Relaxed point defects in Cs2LiNbO4 (Cmc21)

Each is one defect in a periodic cell, named by the atoms that it adds and removes. Nearby atoms may have rearranged, and its site needn't be the most stable one. Unless it was free, the lattice is the bulk crystal's, which may come from another functional.

One interstitial H atom (Cs12HLi6Nb6O24, charge +1), loosely relaxed in r2SCAN:
49
Lattice="6.2083 0 -8.3529 -3.1042 -6.298 -8.3529 -3.1042 6.298 -8.3529" pbc="T T T"
Cs 0.013 -0.806 -20.934
H 1.078 1.961 -20.733
O 0.489 1.961 -19.806
O 1.599 -1.976 -18.289
O -1.592 -1.736 -18.289
Li -0.038 -2.419 -17.459
Cs 2.989 -5.57 -16.813
O 3.003 1.741 -16.759
Cs -0.138 0.81 -16.736
O -3.38 1.657 -16.508
Cs 3.046 -1.198 -15.636
Cs -3.174 -1.347 -15.525
O -0.017 -1.967 -15.439
O 3.017 4.322 -15.428
Nb -0.039 -3.812 -15.09
Nb 3.057 2.488 -15.047
Nb -3.174 2.478 -14.856
O 1.531 -4.372 -14.222
O -1.535 -4.363 -14.112
O 1.553 1.916 -14.092
O -1.557 1.955 -14.105
O -4.614 2.09 -13.641
Li 2.921 -3.489 -13.494
Li -3.107 -3.784 -13.266
Li 0.023 2.523 -13.208
Cs 0.021 -0.721 -12.672
O -3.092 -1.73 -12.582
O -0.046 4.608 -12.565
O 2.883 -1.71 -12.497
Cs 3.149 1.35 -11.374
Cs 0.004 -4.95 -11.321
O -3.029 -4.306 -11.252
Cs -2.766 1.17 -11.177
O 0.122 2.05 -11.198
Nb -3.065 -2.471 -10.872
Nb 3.178 -2.519 -10.856
Nb 0.013 3.892 -10.844
O 4.586 -1.725 -9.959
O -1.536 -1.885 -9.941
O -1.569 4.319 -9.936
O 1.657 -2.533 -9.812
Li -3.171 3.847 -9.08
Li -0.078 -2.596 -8.978
O 2.98 1.753 -8.446
Cs -0.001 0.788 -8.317
Cs 3.053 -1.325 -7.126
O -0.038 -2.023 -7.002
O -1.58 1.978 -5.809
Cs 0.025 -0.711 -4.214

One interstitial H atom (Cs12HLi6Nb6O24, charge -1), loosely relaxed in r2SCAN:
49
Lattice="6.2083 0 -8.3529 -3.1042 -6.298 -8.3529 -3.1042 6.298 -8.3529" pbc="T T T"
Cs -0.154 -0.872 -20.933
O -0.078 1.983 -19.621
O 1.599 4.23 -18.364
O 1.48 -1.921 -18.337
O -1.681 -1.915 -18.168
Li -0.068 -2.512 -17.403
Cs -0.077 0.67 -16.79
O -3.097 1.721 -16.709
O 2.802 1.32 -16.55
O 3.154 4.301 -15.633
Cs 3.14 -1.422 -15.496
Cs -3.142 -1.303 -15.46
O 0.044 -2.02 -15.345
Nb 3.134 2.474 -15.125
Nb 0.036 -3.866 -15.022
Nb -3.023 2.442 -14.989
O 1.605 -4.454 -14.182
O -1.42 1.926 -14.173
O -1.473 -4.404 -14.053
O -4.532 1.917 -14.004
O 1.728 2.275 -13.912
Li -3.085 -3.801 -13.269
Li 3.13 -3.92 -13.233
Li 0.03 2.634 -13.098
O 3.055 -1.68 -12.554
Cs -0.068 -0.641 -12.562
O -3.05 -1.662 -12.549
O 0.007 4.544 -12.474
Cs 3.028 1.394 -11.376
Cs -0.079 -4.997 -11.317
O -3.21 -4.267 -11.29
Cs -3.161 1.359 -11.153
O -0.158 2.07 -11.23
Nb 3.094 -2.48 -10.87
Nb -3.156 -2.447 -10.864
Nb -0.18 3.918 -10.677
O -1.589 5.151 -10.214
O -1.622 -2.029 -9.868
O 1.603 -1.915 -9.876
Li -2.857 4.156 -9.22
H -1.168 3.044 -9.103
Li 0.015 -2.508 -9.031
Cs -3.047 -5.437 -8.417
Cs 0.087 0.687 -8.427
O 3.077 1.75 -8.407
Cs 3.188 -1.399 -7.116
O 0.06 -2.024 -7.026
O -1.498 1.987 -5.873
Cs -0.056 -0.683 -4.299

One interstitial H atom (Cs12HLi6Nb6O24, atomic moments summing to 0.7 μB), loosely relaxed in r2SCAN:
49
Lattice="6.2083 0 -8.3529 -3.1042 -6.298 -8.3529 -3.1042 6.298 -8.3529" pbc="T T T"
Cs 0.005 -0.774 -20.935
H 1.045 2.013 -20.638
O 0.452 2.006 -19.833
O 1.574 -1.984 -18.257
O -1.589 -1.806 -18.249
Li -0.029 -2.478 -17.415
Cs 3.046 -5.586 -16.765
Cs -0.016 0.763 -16.802
O -3.213 1.696 -16.67
O 3.066 1.703 -16.74
Cs -3.107 -1.324 -15.501
Cs 3.108 -1.258 -15.543
O 0.022 -2.009 -15.379
O 3.115 4.289 -15.391
Nb -0.04 -3.855 -15.052
Nb 3.09 2.449 -15.029
Nb -3.143 2.482 -14.98
O 1.482 -4.516 -14.174
O -1.572 -4.379 -14.116
O 1.546 1.927 -14.11
O -1.586 1.955 -14.089
O -4.659 2.044 -13.936
Li 2.893 -3.611 -13.409
Li 0.002 2.5 -13.229
O -3.152 -1.766 -12.574
O 2.843 -1.849 -12.6
Cs 0.049 -0.749 -12.594
O -0.024 4.638 -12.542
Cs -0.007 -4.961 -11.333
Cs 3.1 1.278 -11.345
O -3.06 -4.336 -11.221
Cs -2.826 1.184 -11.228
O 0.081 2.047 -11.227
Nb -3.109 -2.496 -10.858
Nb 3.055 -2.362 -10.762
Nb 0.013 3.881 -10.838
O -1.578 -1.911 -9.946
O 4.601 -1.791 -9.868
O 1.536 -1.632 -9.914
O -1.557 4.327 -9.922
Li 0.023 -2.423 -9.062
Li -3.15 3.815 -9.063
Cs 0.03 0.749 -8.394
O 3.003 1.757 -8.43
Cs 3.097 -1.307 -7.131
O -0.003 -1.991 -7.042
O -1.596 1.88 -5.747
Li -0.031 2.468 -4.892
Cs -0.071 -0.788 -4.191
